Relaxed structures: P-43m Cu3TaSe4(100) on I41/amd TiO2(112)

2 cells of Cu3TaSe4(100) on 2 of TiO2(112), with [011] along [3-1-1]; the film is strained by −2.9% and −4.7% in the plane and +2.2% along its normal. The learned potential PET-MAD placed the film on the substrate, for up to three pairs of terminations. DFT then relaxed up to 6 Å on each side of the interface, with the rest of the substrate held and the rest of the film rigid, and the same atoms of each slab alone.

The interface (24 Cu, 64 O, 32 Se, 8 Ta and 32 Ti atoms), relaxed in r2SCAN+rVV10:
160
Lattice="5.3533 5.4594 0 -5.3533 5.4594 0 0 0 56" pbc="T T F"
O -0.078 2.22 7.221
O -1.263 4.95 7.223
O 4.09 4.95 7.223
O -0.078 7.679 7.221
Ti -0.217 3.733 8.208
Ti -1.125 6.464 8.208
Ti 4.228 6.464 8.208
Ti -0.217 9.193 8.208
O 0.067 0.151 9.202
O -1.406 2.88 9.203
O 0.067 5.61 9.202
O -1.406 8.339 9.203
O 1.334 3.515 9.465
O -2.674 6.245 9.463
O 2.679 6.245 9.463
O 1.334 8.975 9.465
Ti -3.934 5.182 10.487
Ti 1.419 5.182 10.487
Ti -2.759 7.912 10.49
Ti 2.595 7.912 10.49
O 1.326 1.464 11.456
O -2.665 4.193 11.457
O 2.688 4.193 11.457
O 1.326 6.923 11.456
O -1.363 2.121 11.841
O 0.023 4.851 11.839
O -1.363 7.58 11.841
O 0.023 10.311 11.839
Ti 0 1.102 12.802
Ti -1.338 3.832 12.802
Ti 0 6.561 12.802
Ti -1.338 9.291 12.802
O 0 2.831 13.775
O -1.338 5.561 13.775
O 4.015 5.561 13.775
O 0 8.291 13.775
O -2.677 3.52 14.162
O 2.677 3.52 14.162
O -4.015 6.25 14.162
O 1.338 6.25 14.162
Ti 1.338 2.519 15.135
Ti -2.677 5.249 15.135
Ti 2.677 5.249 15.135
Ti 1.338 7.979 15.135
O -4.015 4.249 16.108
O 1.338 4.249 16.108
O -2.677 6.979 16.108
O 2.677 6.978 16.108
O 0 2.208 16.495
O -1.338 4.937 16.495
O 4.015 4.937 16.495
O 0 7.667 16.495
Ti 0 3.937 17.468
Ti -1.338 6.667 17.468
Ti 4.015 6.667 17.468
Ti 0 9.396 17.468
O 0 0.207 18.441
O -1.338 2.937 18.441
O 0 5.666 18.441
O -1.338 8.396 18.441
O 1.338 3.625 18.828
O -2.677 6.355 18.828
O 2.677 6.355 18.828
O 1.338 9.084 18.828
Ti -4.015 5.354 19.801
Ti 1.338 5.354 19.801
Ti -2.677 8.084 19.801
Ti 2.677 8.084 19.801
O 1.312 1.612 20.766
O -2.65 4.345 20.761
O 2.693 4.339 20.78
O 1.311 7.075 20.762
O 0.007 5.004 21.147
O -1.351 2.266 21.152
O -1.356 7.729 21.162
O 0.012 10.453 21.162
Ti -0.061 1.297 22.116
Ti -1.273 4.024 22.118
Ti -0.058 6.752 22.122
Ti -1.278 9.479 22.126
O -0.021 2.947 23.146
O -1.297 5.671 23.168
O 4.038 5.678 23.16
O -0.025 8.404 23.159
O -2.653 3.623 23.381
O 2.72 3.615 23.445
O 1.329 6.349 23.381
O -4.039 6.367 23.408
Ti 1.525 2.727 24.405
Ti -2.849 5.486 24.417
Ti 2.515 5.518 24.406
Ti 1.523 8.233 24.402
O -3.994 4.311 25.334
O 1.238 4.34 25.304
O -2.67 7.039 25.33
O 2.682 7.053 25.323
Cu 0.055 5.063 26.589
Se 3.4 4.383 27.519
Se 0.659 1.771 27.553
Se -1.976 4.363 27.596
Se 0.713 7.169 27.608
Cu 2.028 5.693 28.987
Ta 4.707 5.795 28.979
Cu -3.32 5.878 28.953
Cu -0.674 8.525 29.047
Cu -0.629 3.058 29.102
Ta -0.658 5.799 29.106
Se 0.775 9.869 30.43
Se 0.733 4.393 30.549
Se 3.299 7.144 30.475
Se -2.061 7.224 30.513
Cu -0.669 5.816 31.905
Cu 4.724 5.775 31.864
Se 0.725 1.736 33.292
Se -2.017 4.386 33.291
Se 3.336 4.386 33.291
Se 0.725 7.195 33.292
Cu -3.321 5.79 34.745
Cu 2.033 5.79 34.745
Cu -0.651 3.059 34.762
Ta -0.643 5.788 34.752
Ta 4.71 5.788 34.752
Cu -0.651 8.518 34.762
Se 0.733 4.392 36.213
Se -2.027 7.183 36.212
Se 3.326 7.183 36.212
Se 0.733 9.851 36.213
Cu -0.647 5.79 37.623
Cu 4.706 5.79 37.623
Se 0.725 1.736 39.035
Se -2.017 4.386 39.034
Se 3.336 4.386 39.034
Se 0.725 7.195 39.035
Cu -0.651 3.059 40.505
Cu -3.321 5.79 40.488
Ta -0.643 5.788 40.494
Cu 2.033 5.79 40.488
Ta 4.71 5.788 40.494
Cu -0.651 8.518 40.505
Se 0.733 4.392 41.956
Se -2.027 7.183 41.955
Se 3.326 7.183 41.955
Se 0.733 9.851 41.956
Cu -0.647 5.79 43.366
Cu 4.706 5.79 43.366
Se 0.738 1.742 44.725
Se 3.329 4.376 44.729
Se -2.014 4.395 44.804
Se 0.726 7.181 44.802
Cu -0.581 3.06 46.226
Cu 2.036 5.727 46.22
Ta 4.715 5.787 46.158
Cu -3.315 5.856 46.22
Cu -0.706 8.513 46.227
Ta -0.639 5.786 46.297
Se 0.726 4.393 47.718
Se -2.003 7.173 47.722
Se 3.308 7.214 47.651
Se 0.762 9.817 47.654
Cu 4.699 5.774 48.775

The strained slab of P-43m Cu3TaSe4(100) alone (24 Cu, 32 Se and 8 Ta atoms), relaxed in r2SCAN+rVV10:
64
Lattice="5.3533 5.4594 0 -5.3533 5.4594 0 0 0 34.56" pbc="T T F"
Se 0.654 1.645 6.614
Se 3.398 4.445 6.616
Se -1.988 4.403 6.698
Se 0.691 7.147 6.701
Cu 2.018 3.052 8.016
Cu -3.331 5.754 8.143
Ta -0.65 5.775 8.142
Cu -0.664 3.042 8.157
Cu 2.03 5.793 8.15
Ta 4.703 5.775 8.186
Cu -0.638 8.508 8.156
Se 3.323 7.179 9.643
Se 0.731 9.83 9.641
Se 0.72 4.39 9.679
Se -2.025 7.161 9.672
Cu 4.708 5.777 11.044
Cu -0.651 5.782 11.095
Se 0.724 1.723 12.463
Se -2.018 4.374 12.462
Se 3.335 4.374 12.462
Se 0.724 7.183 12.463
Cu -0.652 3.046 13.933
Cu -3.322 5.777 13.916
Ta -0.645 5.776 13.923
Cu 2.031 5.777 13.916
Ta 4.708 5.776 13.923
Cu -0.652 8.506 13.933
Se 0.732 4.38 15.384
Se -2.029 7.171 15.383
Se 3.324 7.171 15.383
Se 0.732 9.839 15.384
Cu -0.649 5.778 16.794
Cu 4.704 5.778 16.794
Se 0.724 1.723 18.206
Se -2.018 4.374 18.205
Se 3.335 4.374 18.205
Se 0.724 7.183 18.206
Cu -0.652 3.046 19.676
Cu -3.322 5.777 19.659
Ta -0.645 5.776 19.666
Cu 2.031 5.777 19.659
Ta 4.708 5.776 19.666
Cu -0.652 8.506 19.676
Se 0.732 4.38 21.127
Se -2.029 7.171 21.126
Se 3.324 7.171 21.126
Se 0.732 9.839 21.127
Cu -0.649 5.778 22.537
Cu 4.704 5.778 22.537
Se 0.737 1.73 23.896
Se 3.327 4.363 23.9
Se -2.015 4.382 23.976
Se 0.725 7.168 23.973
Ta 4.713 5.774 25.329
Cu -0.583 3.048 25.397
Cu 2.035 5.714 25.391
Cu -3.317 5.844 25.391
Cu -0.707 8.5 25.398
Ta -0.64 5.773 25.468
Se 3.307 7.201 26.822
Se 0.76 9.805 26.825
Se 0.725 4.381 26.889
Se -2.005 7.161 26.893
Cu 4.697 5.761 27.947
